Relaxed structures from a DFT study of SiI4 adsorbed on α-cristobalite SiO2(101) with 4.9 single silanols per nm²

They can include metastable forms and reference structures, such as a clean host or a free molecule. Learned potentials proposed many of the starting structures, and made any amorphous part.

A slab (H16I4O64Si33), relaxed in r2SCAN+rVV10 with the first 40 atoms held:
117
Lattice="12.8567 0 0 -2.0524 12.6918 0 0 0 29" pbc="T T F"
H 7.08 2.814 5
H 3.353 5.987 5
H -0.375 9.16 5
H 8.755 12.333 5
H 1.73 0.184 5.474
H 10.859 3.357 5.474
H 7.132 6.53 5.474
H 3.405 9.703 5.474
O 5.86 1.102 6.332
O 2.133 4.275 6.332
O 11.262 7.448 6.332
O 7.535 10.621 6.332
Si 6.589 2.542 6.355
Si 2.862 5.715 6.355
Si -0.866 8.888 6.355
Si 8.264 12.061 6.355
Si 2.254 0.294 6.843
O 9.267 0.518 6.773
Si 11.383 3.467 6.843
O 5.539 3.691 6.773
Si 7.656 6.64 6.843
O 1.812 6.864 6.773
Si 3.929 9.813 6.843
O 10.941 10.037 6.773
O 0 2.816 6.898
O 9.129 5.989 6.898
O 5.402 9.162 6.898
O 1.675 12.335 6.898
Si 5.232 0.017 7.345
O 2.383 1.84 7.29
Si 1.505 3.19 7.345
O 11.512 5.013 7.29
Si 10.634 6.363 7.345
O 7.785 8.186 7.29
Si 6.907 9.536 7.345
O 4.058 11.358 7.29
O 7.806 2.577 7.414
O 4.078 5.75 7.414
O 0.351 8.923 7.414
O 9.48 12.096 7.414
Si 9.101 1.721 7.849
Si 5.375 4.893 7.847
O 10.41 2.668 7.867
O 6.682 5.842 7.865
Si 1.652 8.065 7.853
O 2.954 9.021 7.862
Si 10.778 11.239 7.857
O -0.774 12.191 7.864
O 5.255 0.651 8.827
O 1.544 3.792 8.842
O 10.672 6.972 8.84
O 6.956 10.177 8.821
O 8.858 1.171 9.348
O 5.14 4.327 9.338
O 1.473 7.496 9.353
O 10.577 10.689 9.366
O 5.54 8.44 10.185
Si 6.287 9.874 10.25
O 1.747 11.658 10.22
Si 4.593 0.378 10.268
O 0.113 2.129 10.294
Si 0.917 3.539 10.305
O 9.276 5.263 10.264
Si 10.049 6.689 10.299
O 3.583 1.58 10.633
O -0.096 4.749 10.642
O 9.008 7.88 10.643
O 5.229 11.041 10.589
Si 9.358 1.298 10.878
Si 5.681 4.501 10.851
Si 1.965 7.699 10.884
Si 11.052 10.856 10.907
O 10.837 0.669 11.005
O 7.15 3.85 10.97
O 3.444 7.092 11.104
O -0.325 10.252 11.113
O 5.822 6.055 11.274
Si 4.995 7.439 11.346
O 2.068 9.264 11.275
O 5.761 0.357 11.387
Si 12.351 1.095 11.37
O 9.472 2.835 11.382
O 2.074 3.534 11.433
Si 8.665 4.239 11.362
O 11.209 6.71 11.421
O 7.442 9.889 11.383
Si 1.218 10.633 11.366
O -1.719 12.406 11.364
Si 5.01 12.161 11.739
O 8.345 0.452 11.811
Si 3.418 2.702 11.795
O 4.669 3.725 11.836
Si -0.307 5.873 11.793
O 0.93 6.914 11.837
Si 8.759 9.024 11.758
O 10.019 10.035 11.846
O 12.462 1.869 12.803
O 8.773 5.02 12.786
O 5.217 8.17 12.791
O 1.392 11.338 12.825
H 6.116 8.117 13.147
O -0.493 5.162 13.236
O 8.405 8.328 13.189
H 4.94 10.491 13.223
H 2.291 11.366 13.179
O 4.681 11.418 13.15
H 3.017 1.113 13.31
O 3.348 2.016 13.259
H -0.34 4.21 13.258
H 8.761 7.443 13.334
H 12.051 1.447 13.566
H 9.036 4.517 13.566
I 6.806 2.11 14.614
I 7.985 12.327 14.804
I 10.386 3.475 15.665
Si 8.86 1.55 15.786
I 8.372 1.053 18.118

A slab (H16I4O64Si33), relaxed in r2SCAN+rVV10 with the first 40 atoms held:
117
Lattice="12.8567 0 0 -2.0524 12.6918 0 0 0 29" pbc="T T F"
H 7.08 2.814 5
H 3.353 5.987 5
H -0.375 9.16 5
H 8.755 12.333 5
H 1.73 0.184 5.474
H 10.859 3.357 5.474
H 7.132 6.53 5.474
H 3.405 9.703 5.474
O 5.86 1.102 6.332
O 2.133 4.275 6.332
O 11.262 7.448 6.332
O 7.535 10.621 6.332
Si 6.589 2.542 6.355
Si 2.862 5.715 6.355
Si -0.866 8.888 6.355
Si 8.264 12.061 6.355
Si 2.254 0.294 6.843
O 9.267 0.518 6.773
Si 11.383 3.467 6.843
O 5.539 3.691 6.773
Si 7.656 6.64 6.843
O 1.812 6.864 6.773
Si 3.929 9.813 6.843
O 10.941 10.037 6.773
O 0 2.816 6.898
O 9.129 5.989 6.898
O 5.402 9.162 6.898
O 1.675 12.335 6.898
Si 5.232 0.017 7.345
O 2.383 1.84 7.29
Si 1.505 3.19 7.345
O 11.512 5.013 7.29
Si 10.634 6.363 7.345
O 7.785 8.186 7.29
Si 6.907 9.536 7.345
O 4.058 11.358 7.29
O 7.806 2.577 7.414
O 4.078 5.75 7.414
O 0.351 8.923 7.414
O 9.48 12.096 7.414
Si 10.775 11.237 7.85
Si 9.107 1.72 7.853
O 10.409 2.676 7.863
Si 5.378 4.893 7.855
O 6.681 5.847 7.864
Si 1.65 8.068 7.853
O 2.954 9.019 7.864
O -0.774 12.186 7.866
O 5.258 0.625 8.84
O 1.536 3.824 8.826
O 10.666 7.006 8.82
O 6.931 10.169 8.828
O 10.526 10.665 9.339
O 8.928 1.154 9.354
O 5.186 4.334 9.361
O 1.448 7.521 9.36
O 0.125 2.105 10.225
O 9.198 5.318 10.199
Si 9.984 6.733 10.249
O 5.478 8.499 10.239
Si 4.615 0.373 10.297
Si 0.871 3.543 10.263
Si 6.269 9.915 10.273
O 1.753 11.659 10.278
O 3.603 1.591 10.628
O -0.181 4.722 10.597
O 8.96 7.93 10.589
O 5.256 11.121 10.619
Si 9.405 1.363 10.889
Si 5.658 4.534 10.899
Si 1.91 7.684 10.904
Si 11.04 10.829 10.863
O -0.345 10.186 11
O 10.879 0.754 11.13
O 7.133 3.928 11.137
O 3.393 7.091 11.117
O 9.517 2.929 11.275
O 5.765 6.095 11.302
O -1.679 12.381 11.286
O 5.771 0.378 11.424
Si 12.432 1.091 11.374
O 2.029 3.578 11.392
Si 8.682 4.304 11.362
O 11.14 6.734 11.381
Si 4.933 7.477 11.379
O 1.998 9.232 11.375
O 7.432 9.913 11.397
Si 1.165 10.618 11.372
Si -0.407 5.853 11.735
O 8.353 0.588 11.831
Si 3.355 2.723 11.758
O 4.612 3.739 11.845
O 0.874 6.836 11.81
Si 8.744 9.039 11.751
O 10.023 10.03 11.838
Si 5.066 12.238 11.785
O -0.19 1.794 12.827
O 8.909 5.034 12.806
O 5.105 8.191 12.835
O 1.289 11.403 12.793
O -0.772 5.128 13.149
H 0.714 1.751 13.169
O 3.012 2.016 13.185
H 9.808 4.975 13.16
H 8.677 7.362 13.23
H 5.995 8.195 13.21
O 8.443 8.297 13.168
H 4.777 10.576 13.235
O 4.937 11.526 13.232
H 3.402 1.148 13.343
H -0.404 4.251 13.305
H 1.352 10.881 13.601
I -0.652 8.561 14.589
I 2.473 5.978 14.883
I 2.916 9.836 15.707
Si 1.369 7.933 15.818
I 0.785 7.502 18.143

A slab (H16I4O64Si33), relaxed in r2SCAN+rVV10 with the first 40 atoms held:
117
Lattice="12.8567 0 0 -2.0524 12.6918 0 0 0 29" pbc="T T F"
H 7.08 2.814 5
H 3.353 5.987 5
H -0.375 9.16 5
H 8.755 12.333 5
H 1.73 0.184 5.474
H 10.859 3.357 5.474
H 7.132 6.53 5.474
H 3.405 9.703 5.474
O 5.86 1.102 6.332
O 2.133 4.275 6.332
O 11.262 7.448 6.332
O 7.535 10.621 6.332
Si 6.589 2.542 6.355
Si 2.862 5.715 6.355
Si -0.866 8.888 6.355
Si 8.264 12.061 6.355
Si 2.254 0.294 6.843
O 9.267 0.518 6.773
Si 11.383 3.467 6.843
O 5.539 3.691 6.773
Si 7.656 6.64 6.843
O 1.812 6.864 6.773
Si 3.929 9.813 6.843
O 10.941 10.037 6.773
O 0 2.816 6.898
O 9.129 5.989 6.898
O 5.402 9.162 6.898
O 1.675 12.335 6.898
Si 5.232 0.017 7.345
O 2.383 1.84 7.29
Si 1.505 3.19 7.345
O 11.512 5.013 7.29
Si 10.634 6.363 7.345
O 7.785 8.186 7.29
Si 6.907 9.536 7.345
O 4.058 11.358 7.29
O 7.806 2.577 7.414
O 4.078 5.75 7.414
O 0.351 8.923 7.414
O 9.48 12.096 7.414
Si 9.102 1.72 7.847
Si 10.776 11.24 7.849
O 10.41 2.669 7.865
Si 5.379 4.892 7.853
O 6.681 5.848 7.863
Si 1.649 8.065 7.857
O 2.953 9.018 7.865
O -0.771 12.187 7.866
O 5.271 0.617 8.843
O 1.544 3.8 8.839
O 10.682 7.004 8.821
O 6.93 10.17 8.827
O 8.865 1.153 9.337
O 10.533 10.693 9.349
O 5.199 4.322 9.352
O 1.446 7.514 9.365
O 9.264 5.266 10.184
Si 10.013 6.699 10.25
O 5.474 8.482 10.219
Si 4.644 0.363 10.305
O 0.148 2.085 10.256
Si 0.918 3.512 10.296
Si 6.266 9.895 10.267
O 1.789 11.644 10.293
O 3.63 1.572 10.641
O -0.125 4.701 10.64
O 8.956 7.868 10.59
O 5.256 11.096 10.632
Si 9.407 1.327 10.849
Si 5.69 4.524 10.884
Si 1.92 7.679 10.906
Si 11.031 10.819 10.88
O 10.875 0.676 10.968
O -0.346 10.19 11.008
O 7.17 3.917 11.105
O 3.4 7.077 11.111
O 9.547 2.88 11.273
Si 8.721 4.265 11.346
O 5.793 6.088 11.277
O 5.8 0.358 11.434
Si 12.39 1.067 11.358
O 2.077 3.534 11.42
O 11.169 6.713 11.382
Si 4.944 7.457 11.365
O 2.003 9.229 11.365
O 7.433 9.875 11.387
Si 1.168 10.612 11.37
O -1.713 12.355 11.387
Si 8.735 8.988 11.739
O 8.395 0.549 11.835
Si 3.417 2.697 11.791
O 4.655 3.736 11.836
Si -0.373 5.845 11.757
O 0.888 6.854 11.844
O 10.017 9.971 11.811
Si 5.091 12.218 11.795
O 12.493 1.861 12.777
O 8.944 4.995 12.791
O 5.116 8.164 12.824
O 1.285 11.387 12.802
H 9.844 4.945 13.144
O 3.228 1.985 13.234
O -0.727 5.144 13.185
H 8.666 7.318 13.224
H 6.015 8.191 13.179
O 8.407 8.245 13.151
H 3.385 1.033 13.256
H -0.387 4.25 13.316
H 4.694 10.628 13.308
O 5.024 11.531 13.258
H -0.102 1.368 13.563
H 0.877 10.967 13.568
I 8.475 11.631 14.604
I -1.145 9.166 14.802
I 1.25 0.314 15.657
Si 10.528 11.078 15.78
I 10.042 10.581 18.111

A slab (H16I4O64Si33), relaxed in r2SCAN+rVV10 with the first 40 atoms held:
117
Lattice="12.8567 0 0 -2.0524 12.6918 0 0 0 29" pbc="T T F"
H 7.08 2.814 5
H 3.353 5.987 5
H -0.375 9.16 5
H 8.755 12.333 5
H 1.73 0.184 5.474
H 10.859 3.357 5.474
H 7.132 6.53 5.474
H 3.405 9.703 5.474
O 5.86 1.102 6.332
O 2.133 4.275 6.332
O 11.262 7.448 6.332
O 7.535 10.621 6.332
Si 6.589 2.542 6.355
Si 2.862 5.715 6.355
Si -0.866 8.888 6.355
Si 8.264 12.061 6.355
Si 2.254 0.294 6.843
O 9.267 0.518 6.773
Si 11.383 3.467 6.843
O 5.539 3.691 6.773
Si 7.656 6.64 6.843
O 1.812 6.864 6.773
Si 3.929 9.813 6.843
O 10.941 10.037 6.773
O 0 2.816 6.898
O 9.129 5.989 6.898
O 5.402 9.162 6.898
O 1.675 12.335 6.898
Si 5.232 0.017 7.345
O 2.383 1.84 7.29
Si 1.505 3.19 7.345
O 11.512 5.013 7.29
Si 10.634 6.363 7.345
O 7.785 8.186 7.29
Si 6.907 9.536 7.345
O 4.058 11.358 7.29
O 7.806 2.577 7.414
O 4.078 5.75 7.414
O 0.351 8.923 7.414
O 9.48 12.096 7.414
Si 9.105 1.721 7.851
O 10.408 2.675 7.863
Si 5.378 4.891 7.851
O 6.678 5.849 7.863
Si 1.65 8.064 7.856
O 2.952 9.021 7.863
Si 10.781 11.239 7.853
O -0.775 12.195 7.863
O 5.254 0.642 8.831
O 1.529 3.823 8.828
O 10.664 7.004 8.822
O 6.905 10.164 8.833
O 5.208 4.294 9.345
O 8.921 1.159 9.355
O 1.472 7.495 9.361
O 10.602 10.671 9.357
O 0.043 2.169 10.237
O 9.13 5.372 10.206
Si 9.952 6.769 10.242
O 1.696 11.699 10.25
Si 4.558 0.412 10.262
Si 0.836 3.583 10.258
O 5.406 8.551 10.28
Si 6.22 9.951 10.275
O 3.535 1.619 10.582
O -0.202 4.777 10.583
O 8.93 7.974 10.562
O 5.215 11.165 10.617
Si 8.982 1.701 10.882
Si 5.229 4.843 10.872
O 4.382 6.211 10.939
Si 1.51 8.008 10.901
Si 10.649 11.195 10.892
O 8.142 3.071 11.018
O 0.68 9.387 11.023
O 9.808 12.565 11.024
O 5.699 0.417 11.409
Si 11.982 1.443 11.37
O 10.485 2.04 11.355
O 1.978 3.588 11.403
Si 8.236 4.643 11.354
O 6.724 5.2 11.377
O 11.089 6.753 11.392
Si 4.512 7.758 11.387
O 3.003 8.333 11.419
O 7.387 9.949 11.398
Si 0.795 10.954 11.384
O -0.712 11.534 11.391
Si 3.298 2.717 11.749
Si -0.45 5.88 11.744
Si 8.701 9.069 11.731
O 8.322 0.571 11.83
O 4.571 3.713 11.827
O 0.825 6.872 11.831
O 9.987 10.046 11.823
Si 4.988 12.281 11.773
O -0.278 1.793 12.841
O 8.871 5.016 12.809
H 9.824 4.906 12.941
O 5.138 7.974 12.863
O 1.406 11.292 12.852
H 0.657 1.633 13.028
H 6.093 7.93 12.991
H 2.331 11.092 13.04
O -0.829 5.147 13.145
O 8.354 8.333 13.14
O 2.953 1.979 13.156
O 4.664 11.609 13.212
H 3.4 1.152 13.367
H -0.421 4.303 13.365
H 8.794 7.503 13.357
H 5.38 11.225 13.727
I 8.26 11.387 14.785
I 9.302 2.558 15.001
Si 10.447 0.735 16.133
I -0.062 1.301 16.475
I 9.396 0.324 18.295
